Relaxed structures from a DFT study of an adlayer of acac on Rh(111)

They can include metastable forms and reference structures, such as a clean host or a free molecule. Learned potentials proposed many of the starting structures, and made any amorphous part.

A slab (C25H35O10Rh64), relaxed in rev-vdW-DF2 with the first 32 atoms held:
134
Lattice="10.7803 0 0 -5.3901 9.336 0 0 0 27.5" pbc="T T F"
Rh 0 1.556 6
Rh 2.695 1.556 6
Rh 5.39 1.556 6
Rh 8.085 1.556 6
Rh -1.347 3.89 6
Rh 1.347 3.89 6
Rh 4.043 3.89 6
Rh 6.738 3.89 6
Rh -2.695 6.224 6
Rh 0 6.224 6
Rh 2.695 6.224 6
Rh 5.39 6.224 6
Rh -4.043 8.558 6
Rh -1.348 8.558 6
Rh 1.348 8.558 6
Rh 4.043 8.558 6
Rh 1.347 0.778 8.2
Rh 4.043 0.778 8.2
Rh 6.738 0.778 8.2
Rh 9.433 0.778 8.2
Rh 0 3.112 8.2
Rh 2.695 3.112 8.2
Rh 5.39 3.112 8.2
Rh 8.085 3.112 8.2
Rh -1.347 5.446 8.2
Rh 1.347 5.446 8.2
Rh 4.043 5.446 8.2
Rh 6.738 5.446 8.2
Rh -2.695 7.78 8.2
Rh 0 7.78 8.2
Rh 2.695 7.78 8.2
Rh 5.39 7.78 8.2
Rh 6.749 2.344 10.348
Rh 0.002 4.686 10.331
Rh 5.384 0.021 10.37
Rh 8.083 0.002 10.393
Rh -1.336 2.344 10.375
Rh 1.34 2.326 10.397
Rh 4.041 2.335 10.373
Rh -2.671 4.68 10.367
Rh 2.671 4.672 10.4
Rh 5.368 4.669 10.358
Rh -1.364 7.021 10.39
Rh 1.35 7.023 10.38
Rh 4.047 6.982 10.395
Rh 6.725 7.006 10.391
Rh -2.701 9.334 10.367
Rh 5.39 9.325 10.398
Rh 6.759 3.893 12.448
Rh 2.693 1.563 12.496
Rh 5.448 1.622 12.536
Rh -1.325 3.935 12.549
Rh 3.981 3.883 12.542
Rh -0.021 6.239 12.479
Rh 4.052 8.519 12.522
Rh 1.307 8.581 12.544
Rh -0.017 1.535 12.599
Rh 8.11 1.538 12.55
Rh 1.309 3.892 12.563
Rh 5.38 6.146 12.634
Rh -2.708 6.234 12.57
Rh 2.652 6.236 12.594
Rh -4.033 8.573 12.595
Rh -1.342 8.567 12.674
H 8.298 2.656 14.082
H 6.428 4.251 14.202
O 0.004 4.224 14.327
H 4.61 7.324 14.414
O 0.836 8.786 14.501
C 3.85 0.116 14.572
O 3.884 3.829 14.609
C 5.808 5.161 14.597
O 2.279 6.194 14.631
O -2.932 6.275 14.616
H 4.188 1.157 14.711
O -0.238 1.436 14.673
O 5.909 2.081 14.73
C -0.437 8.483 14.731
H 3.403 8.664 14.657
O -3.84 8.775 14.722
C 8.214 1.717 14.768
C 3.936 7.817 15.15
C 4.737 4.443 15.3
C 6.811 5.953 15.271
C -2.817 9.222 15.285
C 9.483 1.439 15.378
C 6.922 1.665 15.376
H 0.049 6.518 15.384
H -2.138 4.31 15.49
C -0.034 4.082 15.644
C 2.882 6.861 15.565
H 1.965 3.461 15.747
C -0.539 7.378 15.725
H -1.569 7.09 15.907
H 4.554 8.193 15.963
C 1.085 3.706 16.346
C -1.373 4.352 16.268
C 2.516 0.259 16.728
H -1.396 5.349 16.72
C 6.769 6.362 16.71
H -0.072 7.741 16.659
C 6.661 1.183 16.782
C 9.691 1.194 16.845
H 2.58 1.359 16.836
C 4.705 4.209 16.777
H 5.579 1.069 16.918
C 2.484 6.698 16.895
H -3.202 7.063 16.928
H 7.164 0.224 16.972
H 3.889 3.526 17.038
H 1.615 6.061 17.047
H 5.814 6.826 17.002
H 9.455 0.162 17.139
H -0.033 1.364 17.076
H -1.614 3.642 17.06
H 5.663 3.762 17.085
H -3.803 9.256 17.199
H 4.578 5.137 17.343
H -2.004 9.194 17.272
H 6.905 5.48 17.355
H 9.07 1.836 17.475
H 7.023 1.907 17.53
C 1.239 3.54 17.772
C 3.151 7.153 18.075
O 4.265 7.735 18.12
O 2.25 2.959 18.222
H -0.2 5.027 18.534
C 0.237 4.054 18.796
H -0.589 3.336 18.918
H 1.376 6.889 19.329
C 2.471 6.829 19.395
H 2.729 5.797 19.689
H 0.755 4.127 19.759
H 2.841 7.508 20.173

A slab (C25H35O10Rh64), relaxed in rev-vdW-DF2 with the first 32 atoms held:
134
Lattice="10.7803 0 0 -5.3901 9.336 0 0 0 27.5" pbc="T T F"
Rh 0 1.556 6
Rh 2.695 1.556 6
Rh 5.39 1.556 6
Rh 8.085 1.556 6
Rh -1.347 3.89 6
Rh 1.347 3.89 6
Rh 4.043 3.89 6
Rh 6.738 3.89 6
Rh -2.695 6.224 6
Rh 0 6.224 6
Rh 2.695 6.224 6
Rh 5.39 6.224 6
Rh -4.043 8.558 6
Rh -1.348 8.558 6
Rh 1.348 8.558 6
Rh 4.043 8.558 6
Rh 1.347 0.778 8.2
Rh 4.043 0.778 8.2
Rh 6.738 0.778 8.2
Rh 9.433 0.778 8.2
Rh 0 3.112 8.2
Rh 2.695 3.112 8.2
Rh 5.39 3.112 8.2
Rh 8.085 3.112 8.2
Rh -1.347 5.446 8.2
Rh 1.347 5.446 8.2
Rh 4.043 5.446 8.2
Rh 6.738 5.446 8.2
Rh -2.695 7.78 8.2
Rh 0 7.78 8.2
Rh 2.695 7.78 8.2
Rh 5.39 7.78 8.2
Rh 8.084 0.008 10.342
Rh 2.675 0 10.392
Rh 5.387 0.002 10.364
Rh 10.779 0 10.368
Rh 1.347 2.32 10.425
Rh 4.05 2.318 10.403
Rh 6.736 2.349 10.379
Rh -1.336 2.351 10.374
Rh 2.676 4.645 10.394
Rh -2.684 4.655 10.386
Rh 0.001 4.698 10.374
Rh 5.383 4.661 10.36
Rh -1.349 7.019 10.354
Rh 1.361 6.989 10.384
Rh 4.042 6.977 10.388
Rh 6.73 7.004 10.365
Rh 8.098 1.513 12.541
Rh 4.024 3.886 12.504
Rh -2.679 6.239 12.467
Rh 4.017 8.532 12.473
Rh -1.391 8.571 12.542
Rh 1.377 8.554 12.47
Rh -0.039 1.525 12.576
Rh 2.704 1.559 12.595
Rh 5.451 1.576 12.585
Rh 1.327 3.901 12.569
Rh 6.722 3.916 12.559
Rh -1.333 3.951 12.556
Rh 2.707 6.188 12.624
Rh 5.383 6.236 12.592
Rh -0.025 6.309 12.595
Rh -4.088 8.555 12.602
H -0.524 9.146 14.034
H 8.205 2.595 14.09
H 7.058 6.228 14.055
O -0.101 4.036 14.266
O -0.285 1.395 14.624
O 2.875 1.42 14.649
O 6.411 3.954 14.605
H 1.802 8.177 14.631
O 5.8 1.493 14.707
C 8.156 1.614 14.716
O 2.752 5.683 14.657
C 6.075 6.233 14.685
O -0.108 6.709 14.693
O -4.316 8.517 14.727
C -1.356 8.695 14.723
H 3.569 8.24 14.798
H -2.062 5.215 15.196
C 3.312 0.447 15.337
C 9.441 1.386 15.327
C 5.982 4.939 15.279
C 2.635 7.962 15.334
C 6.876 1.509 15.373
C 6.116 7.489 15.373
C -0.721 7.593 15.375
C -0.28 4.123 15.573
C 2.67 6.518 15.647
H 1.637 3.373 15.885
C -1.65 4.573 15.987
H 8.456 3.712 16.082
H 2.522 8.545 16.247
C 0.744 3.736 16.402
H 4.923 3.659 16.595
C 5.5 4.593 16.653
C 3.069 0.573 16.811
C 9.674 1.185 16.799
C 6.703 1.477 16.867
H -1.645 5.108 16.938
C -0.577 7.442 16.866
C 5.895 7.632 16.851
H -0.027 1.158 16.969
H 2.396 1.413 17.016
C 2.685 6.064 16.969
H 5.645 1.628 17.097
H 2.777 4.99 17.108
H 4.872 5.363 17.097
H 0.076 6.585 17.059
H 4.86 7.373 17.114
H 9.203 0.273 17.192
H -4.693 8.659 17.161
H -2.721 8.985 17.238
H 7.041 0.533 17.323
H 4.01 0.77 17.343
H 7.276 2.283 17.347
H 6.37 4.417 17.308
H -0.111 8.334 17.309
H 9.259 2.019 17.377
H 6.554 6.948 17.409
H -1.547 7.298 17.363
C 0.811 3.626 17.837
C 2.637 6.854 18.169
O 2.473 8.099 18.241
O 1.825 3.108 18.353
H -1.265 3.715 18.567
C -0.269 4.122 18.788
H -0.346 5.221 18.753
H 2.807 5.016 19.372
C 2.848 6.108 19.476
H 0.019 3.826 19.804
H 3.832 6.397 19.882
H 2.1 6.444 20.209

A slab (Rh64), relaxed in rev-vdW-DF2 with the first 32 atoms held:
64
Lattice="10.7803 0 0 -5.3901 9.336 0 0 0 27.5" pbc="T T F"
Rh 0 1.556 6
Rh 2.695 1.556 6
Rh 5.39 1.556 6
Rh 8.085 1.556 6
Rh -1.347 3.89 6
Rh 1.347 3.89 6
Rh 4.043 3.89 6
Rh 6.738 3.89 6
Rh -2.695 6.224 6
Rh 0 6.224 6
Rh 2.695 6.224 6
Rh 5.39 6.224 6
Rh -4.043 8.558 6
Rh -1.348 8.558 6
Rh 1.348 8.558 6
Rh 4.043 8.558 6
Rh 1.347 0.778 8.2
Rh 4.043 0.778 8.2
Rh 6.738 0.778 8.2
Rh 9.433 0.778 8.2
Rh 0 3.112 8.2
Rh 2.695 3.112 8.2
Rh 5.39 3.112 8.2
Rh 8.085 3.112 8.2
Rh -1.347 5.446 8.2
Rh 1.347 5.446 8.2
Rh 4.043 5.446 8.2
Rh 6.738 5.446 8.2
Rh -2.695 7.78 8.2
Rh 0 7.78 8.2
Rh 2.695 7.78 8.2
Rh 5.39 7.78 8.2
Rh 2.689 0.003 10.367
Rh 5.384 0.004 10.367
Rh 8.079 0.004 10.367
Rh 10.775 0.003 10.367
Rh 1.342 2.338 10.366
Rh 4.037 2.337 10.367
Rh 6.732 2.338 10.367
Rh 9.427 2.337 10.366
Rh -0.006 4.672 10.367
Rh 2.69 4.671 10.366
Rh 5.385 4.672 10.367
Rh 8.079 4.672 10.366
Rh -1.353 7.006 10.367
Rh 1.342 7.006 10.367
Rh 4.037 7.006 10.367
Rh 6.732 7.006 10.367
Rh -0.008 1.561 12.532
Rh 2.688 1.561 12.532
Rh 5.382 1.561 12.533
Rh 8.077 1.561 12.533
Rh -1.356 3.895 12.532
Rh 1.339 3.895 12.532
Rh 4.034 3.895 12.532
Rh 6.73 3.895 12.533
Rh -2.703 6.229 12.533
Rh -0.008 6.229 12.532
Rh 2.687 6.229 12.532
Rh 5.383 6.229 12.533
Rh -4.051 8.563 12.533
Rh -1.356 8.563 12.533
Rh 1.339 8.563 12.533
Rh 4.035 8.563 12.533
